Relaxed surfaces of ErPt5Ga2 (I4/mmm)

Miller indices refer to the conventional cell with roughly a = 4.1 Å, c = 14.6 Å. A slab's termination, or an adsorbate's site, needn't be the most stable one. Unless it was free, the lattice is the bulk crystal's, which may come from another functional.

A (001) slab (2 Er, 4 Ga and 10 Pt atoms), relaxed in r2SCAN:
16
Lattice="4.0839 0 0 0 4.0839 0 0 0 30.2932" pbc="T T F"
Ga 0 0 7.965
Pt 2.042 0 9.31
Pt 0 2.042 9.31
Er 2.042 2.042 11.33
Pt 0 0 11.388
Pt 2.042 0 13.504
Pt 0 2.042 13.504
Ga 0 0 15.098
Ga 2.042 2.042 15.195
Pt 2.042 0 16.789
Pt 0 2.042 16.789
Pt 2.042 2.042 18.905
Er 0 0 18.963
Pt 2.042 0 20.983
Pt 0 2.042 20.983
Ga 2.042 2.042 22.329

A (114) slab (5 Er, 10 Ga and 25 Pt atoms), relaxed in r2SCAN:
40
Lattice="5.7756 0 0 2.8878 9.5172 0 0 0 24.7414" pbc="T T F"
Ga 5.777 9.116 7.555
Er 5.778 4.347 7.726
Ga 2.888 9.232 7.693
Pt 1.507 1.784 7.759
Pt 4.271 1.784 7.759
Pt 2.891 4.272 7.858
Pt 4.301 7.019 7.947
Pt 7.25 7.019 7.946
Pt 5.776 2.585 10.05
Ga 2.888 7.277 10.034
Ga 5.776 7.378 10.013
Pt 4.32 9.494 9.99
Pt 7.231 9.494 9.99
Er 2.888 2.554 10.095
Pt 4.353 5.127 10.227
Pt 7.2 5.128 10.228
Pt 4.331 7.691 12.199
Pt 7.221 7.692 12.2
Ga 5.776 5.483 12.348
Pt 2.888 0.755 12.371
Er 5.776 0.755 12.371
Ga 2.888 5.544 12.394
Pt 1.443 3.335 12.541
Pt 4.332 3.336 12.542
Pt 4.31 5.899 14.515
Pt 7.239 5.899 14.513
Er 5.775 8.473 14.646
Ga 2.887 3.649 14.728
Ga 5.776 3.749 14.707
Pt 2.887 8.442 14.692
Pt 1.432 1.533 14.751
Pt 4.343 1.533 14.751
Pt 1.414 4.008 16.795
Pt 4.362 4.008 16.794
Pt 5.772 6.755 16.884
Ga 5.775 1.795 17.049
Er 2.885 6.68 17.016
Pt 4.393 9.243 16.982
Pt 7.156 9.243 16.983
Ga 2.887 1.911 17.187

A (116) slab (6 Er, 12 Ga and 30 Pt atoms), relaxed in r2SCAN:
48
Lattice="5.7756 0 0 0 11.501 0 0 0 26.589" pbc="T T F"
Pt 1.553 5.292 7.842
Pt 4.222 5.292 7.842
Ga 0 3.462 8.176
Er 0 7.453 8.513
Pt 2.888 7.501 8.672
Ga 2.888 0.433 9.05
Pt 1.482 9.855 9.349
Pt 4.294 9.855 9.349
Ga 0 0.384 9.418
Pt 1.501 2.382 9.789
Pt 4.274 2.382 9.789
Er 2.888 5.022 10.293
Pt 0 5.096 10.39
Pt 1.43 7.534 11.155
Pt 4.346 7.534 11.155
Ga 2.888 9.696 11.468
Ga 0 9.753 11.472
Pt 1.458 0.335 11.818
Pt 4.317 0.335 11.818
Er 0 2.812 12.263
Pt 2.888 2.804 12.275
Pt 1.455 5.274 12.919
Pt 4.32 5.274 12.919
Ga 0 7.419 13.265
Ga 2.888 7.506 13.324
Pt 1.433 9.651 13.67
Pt 4.343 9.651 13.67
Pt 0 0.621 14.314
Er 2.888 0.612 14.326
Pt 1.429 3.089 14.771
Pt 4.346 3.089 14.771
Ga 0 5.23 15.121
Ga 2.888 5.172 15.116
Pt 1.458 7.392 15.434
Pt 4.318 7.392 15.434
Pt 2.888 9.829 16.199
Er 0 9.903 16.296
Pt 1.386 1.042 16.8
Pt 4.389 1.042 16.8
Ga 2.888 3.04 17.171
Pt 1.406 5.07 17.24
Pt 4.37 5.07 17.24
Ga 0 2.992 17.539
Pt 0 7.425 17.917
Er 2.888 7.472 18.076
Ga 2.888 11.463 18.413
Pt 1.335 9.633 18.746
Pt 4.441 9.633 18.746

A (112) slab (4 Er, 8 Ga and 20 Pt atoms), relaxed in r2SCAN with the first 12 atoms held:
32
Lattice="5.7756 0 0 0 8.0968 0 0 0 25.4794" pbc="T T F"
Pt 1.444 3.539 10.93
Pt 4.332 3.539 10.93
Ga 2.888 1.42 11.666
Ga 0 1.528 11.707
Pt 1.444 7.505 12.444
Pt 4.332 7.505 12.444
Pt 0 5.007 13.036
Er 2.888 5.007 13.036
Pt 1.444 2.509 13.628
Pt 4.332 2.509 13.628
Ga 0 0.39 14.364
Ga 2.888 0.498 14.405
Er 2.888 7.093 7.716
Pt 0 7.061 7.877
Pt 1.392 4.71 8.318
Pt 4.384 4.71 8.318
Ga 0 2.597 8.666
Ga 2.888 2.756 8.876
Pt 1.449 0.707 9.564
Pt 4.326 0.707 9.564
Pt 2.888 6.136 10.312
Er 0 6.095 10.382
Pt 1.455 6.458 15.03
Pt 4.321 6.458 15.03
Er 0 3.952 15.793
Pt 2.888 3.902 15.895
Pt 1.445 1.389 16.304
Pt 4.331 1.389 16.304
Ga 2.888 7.645 17.259
Ga 0 7.681 17.399
Pt 1.449 5.648 17.62
Pt 4.326 5.648 17.62
